Relaxed structures: F-43m CdS(110) on C2/m Ga4GeO8(001)

3 cells of CdS(110) on 4 of Ga4GeO8(001), with [001] along [010]; the film is strained by +2.6% and −2.0% in the plane and −0.7% along its normal. The learned potential PET-MAD placed the film on the substrate, for up to three pairs of terminations. DFT then relaxed up to 6 Å on each side of the interface, with the rest of the substrate held and the rest of the film rigid, and the same atoms of each slab alone.

The interface (33 Cd, 48 Ga, 12 Ge, 96 O and 33 S atoms), relaxed in r2SCAN+rVV10:
222
Lattice="-6.0142 0 0 0 -12.1829 0 0 0 60.48" pbc="T T F"
O -4.508 -10.882 7.714
O -1.501 -10.882 7.714
O -6.012 -4.791 7.714
O -3.004 -4.791 7.714
O -4.51 -7.479 8.418
O -1.503 -7.479 8.418
O -6.013 -1.388 8.418
O -3.006 -1.388 8.418
Ga -6.013 -6.34 8.626
Ga -3.006 -6.34 8.626
Ga -4.51 -0.248 8.626
Ga -1.502 -0.248 8.626
Ga -4.51 -9.4 8.739
Ga -1.503 -9.4 8.739
Ga -6.014 -3.309 8.739
Ga -3.006 -3.309 8.739
O -3.007 -9.536 9.799
O 0 -9.536 9.799
O -4.51 -3.444 9.799
O -1.503 -3.444 9.799
O -4.511 -11.796 10.472
O -1.504 -11.796 10.472
O -3.008 -5.704 10.472
O -0.001 -5.704 10.472
Ge -3.007 -10.788 11.22
Ge 0 -10.788 11.22
Ge -4.511 -4.696 11.22
Ge -1.504 -4.696 11.22
O -4.511 -9.745 11.828
O -1.504 -9.745 11.828
O -3.007 -3.654 11.828
O 0 -3.654 11.828
O -3.007 -11.597 12.88
O 0 -11.597 12.88
O -4.511 -5.506 12.88
O -1.504 -5.506 12.88
Ga -4.511 -8.833 13.387
Ga -1.504 -8.833 13.387
Ga -3.007 -2.742 13.387
Ga 0 -2.742 13.387
O -3.007 -7.819 13.565
O 0 -7.819 13.565
O -4.511 -1.728 13.565
O -1.504 -1.728 13.565
Ga -4.511 -12.016 13.998
Ga -1.504 -12.016 13.998
Ga -3.007 -5.924 13.998
Ga 0 -5.924 13.998
O -4.511 -10.098 14.772
O -1.504 -10.098 14.772
O -3.007 -4.006 14.772
O 0 -4.006 14.772
O -4.511 -6.139 15.355
O -1.504 -6.139 15.355
O -3.007 -0.048 15.355
O 0 -0.048 15.355
Ga -3.007 -10.313 16.13
Ga 0 -10.313 16.13
Ga -4.511 -4.221 16.13
Ga -1.504 -4.221 16.13
O -3.007 -8.418 16.562
O 0 -8.418 16.562
O -4.511 -2.326 16.562
O -1.504 -2.326 16.562
Ga -4.511 -7.403 16.74
Ga -1.504 -7.403 16.74
Ga -3.007 -1.312 16.74
Ga 0 -1.312 16.74
O -4.511 -10.731 17.247
O -1.504 -10.731 17.247
O -3.007 -4.64 17.247
O 0 -4.64 17.247
O -4.511 -6.533 18.367
O -1.504 -6.533 18.367
O -3.007 -0.442 18.367
O 0 -0.442 18.367
Ge -4.511 -11.504 18.908
Ge -1.504 -11.504 18.908
Ge -3.007 -5.412 18.908
Ge 0 -5.412 18.908
O -3.007 -10.383 19.448
O 0 -10.383 19.448
O -4.511 -4.292 19.448
O -1.504 -4.292 19.448
O -3.007 -6.185 20.568
O 0 -6.185 20.568
O -4.511 -0.093 20.568
O -1.504 -0.093 20.568
Ga -3.007 -9.513 21.075
Ga 0 -9.513 21.075
Ga -4.511 -3.421 21.075
Ga -1.504 -3.421 21.075
O -4.511 -8.498 21.253
O -1.504 -8.498 21.253
O -3.007 -2.407 21.253
O 0 -2.407 21.253
Ga -4.511 -6.603 21.685
Ga -1.504 -6.603 21.685
Ga -3.007 -0.512 21.685
Ga 0 -0.512 21.685
O -3.007 -10.777 22.46
O 0 -10.777 22.46
O -4.511 -4.685 22.46
O -1.504 -4.685 22.46
O -3.007 -6.818 23.043
O 0 -6.818 23.043
O -4.511 -0.727 23.043
O -1.504 -0.727 23.043
Ga -4.511 -10.992 23.817
Ga -1.504 -10.992 23.817
Ga -3.007 -4.9 23.817
Ga 0 -4.9 23.817
O -4.511 -9.097 24.25
O -1.504 -9.097 24.25
O -3.007 -3.005 24.25
O 0 -3.005 24.25
Ga -3.007 -8.083 24.428
Ga 0 -8.083 24.428
Ga -4.511 -1.991 24.428
Ga -1.504 -1.991 24.428
O -6.011 -11.27 24.979
O -3.009 -11.283 24.974
O -4.504 -5.31 24.975
O -1.512 -5.307 24.971
O -4.521 -1.003 25.939
O -1.489 -0.999 25.929
O -3.006 -7.234 26.048
O -0.009 -7.22 26.028
Ge -2.997 -12.138 26.578
Ge -0.004 -12.141 26.58
Ge -4.527 -6.157 26.626
Ge -1.494 -6.155 26.624
O -0.007 -5.077 27.232
O -1.507 -11.159 27.342
O -3.001 -5.153 27.327
O -4.503 -11.181 27.368
O -2.986 -1.218 27.925
O -0.012 -1.215 27.985
O -4.57 -7.275 28.169
O -1.466 -7.252 28.208
Ga -0.007 -4.219 28.936
Ga -4.484 -1.409 28.95
Ga -1.52 -1.37 29.04
Ga -3.028 -7.484 29.144
Ga -2.984 -4.451 29.084
O -4.434 -3.275 29.113
Ga -4.524 -10.543 29.199
Ga -1.498 -10.523 29.203
O -1.569 -3.25 29.169
O -6.011 -9.446 29.303
Ga 0 -7.392 29.419
O -3.022 -9.402 29.469
O -6.001 -5.628 29.996
O -4.436 -12.167 30.072
O -1.594 -12.101 30.073
O -3.073 -5.918 30.179
S -5.763 -7.573 31.898
Cd -4.609 -5.29 31.886
S -5.779 -3.008 31.896
S -0.122 -11.067 32.309
Cd -4.643 -0.824 32.296
Cd -4.494 -9.458 32.926
Cd -1.303 -7.056 33.904
S -2.891 -5.122 33.866
Cd -1.285 -3.114 33.884
S -2.879 -1.119 34.088
Cd -1.394 -11.32 34.405
S -2.676 -9.125 34.441
S -5.882 -7.076 36.061
Cd -4.228 -5.114 36.06
S -5.902 -3.172 36.074
Cd -4.324 -1.21 36.168
S -5.73 -11.271 36.276
Cd -4.436 -9.104 36.3
Cd -1.299 -11.239 38.204
S -2.82 -9.208 38.203
Cd -1.299 -7.178 38.204
S -2.82 -5.147 38.203
Cd -1.299 -3.117 38.204
S -2.82 -1.086 38.203
S -5.827 -11.239 40.261
Cd -4.306 -9.209 40.263
S -5.827 -7.178 40.261
Cd -4.306 -5.147 40.263
S -5.827 -3.116 40.261
Cd -4.306 -1.087 40.263
Cd -1.299 -11.239 42.322
S -2.82 -9.208 42.32
Cd -1.299 -7.178 42.322
S -2.82 -5.147 42.32
Cd -1.299 -3.117 42.322
S -2.82 -1.086 42.32
S -5.827 -11.239 44.379
Cd -4.306 -9.209 44.381
S -5.827 -7.178 44.379
Cd -4.306 -5.147 44.381
S -5.827 -3.116 44.379
Cd -4.306 -1.087 44.381
Cd -1.299 -11.239 46.439
S -2.82 -9.208 46.438
Cd -1.299 -7.178 46.439
S -2.82 -5.147 46.438
Cd -1.299 -3.117 46.439
S -2.82 -1.086 46.438
Cd -4.353 -9.202 48.432
Cd -4.353 -5.141 48.432
Cd -4.353 -1.08 48.432
S -5.87 -11.232 48.528
S -5.87 -7.171 48.528
S -5.87 -3.11 48.528
S -2.838 -9.195 50.482
S -2.838 -5.134 50.482
S -2.838 -1.073 50.482
Cd -1.326 -11.225 50.662
Cd -1.326 -7.164 50.662
Cd -1.326 -3.103 50.662
Cd -4.742 -9.192 52.07
Cd -4.742 -5.131 52.07
Cd -4.742 -1.07 52.07
S -5.943 -11.223 52.737
S -5.943 -7.162 52.737
S -5.943 -3.101 52.737

The strained slab of F-43m CdS(110) alone (33 Cd and 33 S atoms), relaxed in r2SCAN+rVV10:
66
Lattice="-6.0142 0 0 0 -12.1829 0 0 0 34.56" pbc="T T F"
S -5.959 -11.248 6.864
S -5.959 -7.187 6.864
S -5.959 -3.126 6.864
Cd -4.758 -9.217 7.53
Cd -4.758 -5.156 7.53
Cd -4.759 -1.095 7.531
Cd -1.342 -11.25 8.939
Cd -1.342 -7.189 8.939
Cd -1.342 -3.128 8.939
S -2.854 -9.22 9.118
S -2.854 -5.159 9.118
S -2.854 -1.098 9.118
S -5.886 -11.257 11.074
S -5.886 -7.196 11.074
S -5.886 -3.135 11.074
Cd -4.37 -9.227 11.168
Cd -4.37 -5.166 11.168
Cd -4.37 -1.105 11.168
Cd -1.315 -11.264 13.163
S -2.836 -9.233 13.162
Cd -1.315 -7.203 13.163
S -2.836 -5.172 13.162
Cd -1.315 -3.142 13.163
S -2.836 -1.111 13.162
S -5.843 -11.264 15.22
Cd -4.322 -9.234 15.222
S -5.843 -7.203 15.22
Cd -4.322 -5.173 15.222
S -5.843 -3.142 15.22
Cd -4.322 -1.112 15.222
Cd -1.315 -11.264 17.281
S -2.836 -9.233 17.279
Cd -1.315 -7.203 17.281
S -2.836 -5.172 17.279
Cd -1.315 -3.142 17.281
S -2.836 -1.111 17.279
S -5.843 -11.264 19.338
Cd -4.322 -9.234 19.339
S -5.843 -7.203 19.338
Cd -4.322 -5.173 19.339
S -5.843 -3.142 19.338
Cd -4.322 -1.112 19.339
Cd -1.315 -11.264 21.398
S -2.836 -9.233 21.397
Cd -1.315 -7.203 21.398
S -2.836 -5.172 21.397
Cd -1.315 -3.142 21.398
S -2.836 -1.111 21.397
Cd -4.369 -9.227 23.391
Cd -4.369 -5.166 23.391
Cd -4.369 -1.105 23.391
S -5.886 -11.257 23.487
S -5.886 -7.196 23.487
S -5.886 -3.135 23.487
S -2.854 -9.22 25.441
S -2.854 -5.159 25.441
S -2.854 -1.098 25.441
Cd -1.342 -11.25 25.621
Cd -1.342 -7.189 25.621
Cd -1.342 -3.128 25.621
Cd -4.758 -9.217 27.029
Cd -4.758 -5.156 27.029
Cd -4.758 -1.095 27.029
S -5.959 -11.248 27.696
S -5.959 -7.187 27.696
S -5.959 -3.126 27.696
